Relaxed surfaces of Li3O8Zr12N8 (P2/m)

Miller indices refer to the conventional cell with roughly a = 5.5 Å, b = 3.2 Å, c = 20.9 Å, beta = 90.1°. A slab's termination, or an adsorbate's site, needn't be the most stable one. Unless it was free, the lattice is the bulk crystal's, which may come from another functional.

A (001) slab with H added as an adsorbate (1 H, 6 Li, 16 N, 16 O and 24 Zr atoms), relaxed in RPBE with the first 53 atoms held:
63
Lattice="5.5756 0 0 0 6.4441 0 0 0 36.2645" pbc="T T F"
Li 0.156 0 6.692
O 3.99 0 7.707
O 1.039 1.522 7.697
O 1.039 4.922 7.697
O 3.87 3.222 7.805
Zr 1.989 3.222 8.777
Zr 2.062 0 8.894
Zr 4.791 1.626 8.905
Zr 4.791 4.818 8.905
N 0.172 0 10.167
N 2.927 1.635 10.156
N 0.184 3.222 10.161
N 2.927 4.809 10.156
Zr 3.878 0 11.599
Zr 1.094 1.613 11.582
Zr 3.87 3.222 11.566
Zr 1.094 4.831 11.582
N 0.163 0 12.998
N 2.949 1.61 13
N 0.153 3.222 13.008
N 2.949 4.834 13
Zr 2.008 0 14.265
Zr 4.806 1.612 14.26
Zr 2.029 3.222 14.259
Zr 4.806 4.832 14.26
O 3.879 0 15.533
O 1.092 1.615 15.54
O 3.88 3.222 15.548
O 1.092 4.83 15.54
Li 0.156 0 16.894
Li 2.944 1.611 16.882
Li 0.156 3.222 16.87
Li 2.944 4.833 16.882
O 2.008 0 18.216
O 4.795 1.608 18.225
O 2.008 3.222 18.232
O 4.795 4.837 18.225
Zr 3.858 0 19.506
Zr 1.081 1.61 19.504
Zr 3.879 3.222 19.5
Zr 1.081 4.834 19.504
N 0.159 0 20.756
N 2.938 1.612 20.764
N 0.148 3.222 20.766
N 2.938 4.832 20.764
Zr 2.017 0 22.199
Zr 4.793 1.609 22.183
Zr 2.009 3.222 22.166
Zr 4.793 4.835 22.183
N 0.128 0 23.604
N 2.96 1.587 23.609
N 0.14 3.222 23.597
N 2.96 4.858 23.609
Zr 1.118 1.578 24.771
Zr 3.796 3.222 24.799
Zr 1.118 4.866 24.771
O 1.949 3.222 26
O 1.974 0 26.084
O 4.888 1.741 26.189
O 4.888 4.703 26.189
Zr 3.919 0 26.486
Li 0.29 3.222 27.111
H 3.913 0 28.372

A (001) slab with H added as an adsorbate (1 H, 6 Li, 16 N, 16 O and 24 Zr atoms), relaxed in RPBE with the first 53 atoms held:
63
Lattice="5.5756 0 0 0 6.4441 0 0 0 36.2645" pbc="T T F"
Li 0.156 0 6.692
O 3.99 0 7.707
O 1.039 1.522 7.697
O 1.039 4.922 7.697
O 3.87 3.222 7.805
Zr 1.989 3.222 8.777
Zr 2.062 0 8.894
Zr 4.791 1.626 8.905
Zr 4.791 4.818 8.905
N 0.172 0 10.167
N 2.927 1.635 10.156
N 0.184 3.222 10.161
N 2.927 4.809 10.156
Zr 3.878 0 11.599
Zr 1.094 1.613 11.582
Zr 3.87 3.222 11.566
Zr 1.094 4.831 11.582
N 0.163 0 12.998
N 2.949 1.61 13
N 0.153 3.222 13.008
N 2.949 4.834 13
Zr 2.008 0 14.265
Zr 4.806 1.612 14.26
Zr 2.029 3.222 14.259
Zr 4.806 4.832 14.26
O 3.879 0 15.533
O 1.092 1.615 15.54
O 3.88 3.222 15.548
O 1.092 4.83 15.54
Li 0.156 0 16.894
Li 2.944 1.611 16.882
Li 0.156 3.222 16.87
Li 2.944 4.833 16.882
O 2.008 0 18.216
O 4.795 1.608 18.225
O 2.008 3.222 18.232
O 4.795 4.837 18.225
Zr 3.858 0 19.506
Zr 1.081 1.61 19.504
Zr 3.879 3.222 19.5
Zr 1.081 4.834 19.504
N 0.159 0 20.756
N 2.938 1.612 20.764
N 0.148 3.222 20.766
N 2.938 4.832 20.764
Zr 2.017 0 22.199
Zr 4.793 1.609 22.183
Zr 2.009 3.222 22.166
Zr 4.793 4.835 22.183
N 0.128 0 23.604
N 2.96 1.587 23.609
N 0.14 3.222 23.597
N 2.96 4.858 23.609
Zr 1.078 1.596 24.813
Zr 1.087 4.852 24.764
Zr 3.854 0 24.885
Zr 3.799 3.218 25.421
O 2.016 6.441 25.902
O 4.859 1.542 25.955
O 4.901 4.894 25.997
O 1.801 3.248 26.068
H 3.984 3.222 27.394
Li 0.193 3.674 27.381

A (001) slab (6 Li, 16 N, 16 O and 24 Zr atoms), relaxed in RPBE with the first 53 atoms held:
62
Lattice="5.5756 0 0 0 6.4441 0 0 0 36.2645" pbc="T T F"
Li 0.156 0 6.692
O 3.99 0 7.707
O 1.039 1.522 7.697
O 1.039 4.922 7.697
O 3.87 3.222 7.805
Zr 1.989 3.222 8.777
Zr 2.062 0 8.894
Zr 4.791 1.626 8.905
Zr 4.791 4.818 8.905
N 0.172 0 10.167
N 2.927 1.635 10.156
N 0.184 3.222 10.161
N 2.927 4.809 10.156
Zr 3.878 0 11.599
Zr 1.094 1.613 11.582
Zr 3.87 3.222 11.566
Zr 1.094 4.831 11.582
N 0.163 0 12.998
N 2.949 1.61 13
N 0.153 3.222 13.008
N 2.949 4.834 13
Zr 2.008 0 14.265
Zr 4.806 1.612 14.26
Zr 2.029 3.222 14.259
Zr 4.806 4.832 14.26
O 3.879 0 15.533
O 1.092 1.615 15.54
O 3.88 3.222 15.548
O 1.092 4.83 15.54
Li 0.156 0 16.894
Li 2.944 1.611 16.882
Li 0.156 3.222 16.87
Li 2.944 4.833 16.882
O 2.008 0 18.216
O 4.795 1.608 18.225
O 2.008 3.222 18.232
O 4.795 4.837 18.225
Zr 3.858 0 19.506
Zr 1.081 1.61 19.504
Zr 3.879 3.222 19.5
Zr 1.081 4.834 19.504
N 0.159 0 20.756
N 2.938 1.612 20.764
N 0.148 3.222 20.766
N 2.938 4.832 20.764
Zr 2.017 0 22.199
Zr 4.793 1.609 22.183
Zr 2.009 3.222 22.166
Zr 4.793 4.835 22.183
N 0.128 0 23.604
N 2.96 1.587 23.609
N 0.14 3.222 23.597
N 2.96 4.858 23.609
Zr 1.096 1.596 24.86
Zr 3.824 3.222 24.875
Zr 1.096 4.848 24.86
Zr 3.899 0 24.984
O 2.019 0 25.957
O 4.849 1.703 26.069
O 1.897 3.222 26.063
O 4.849 4.741 26.069
Li 0.171 3.222 27.073
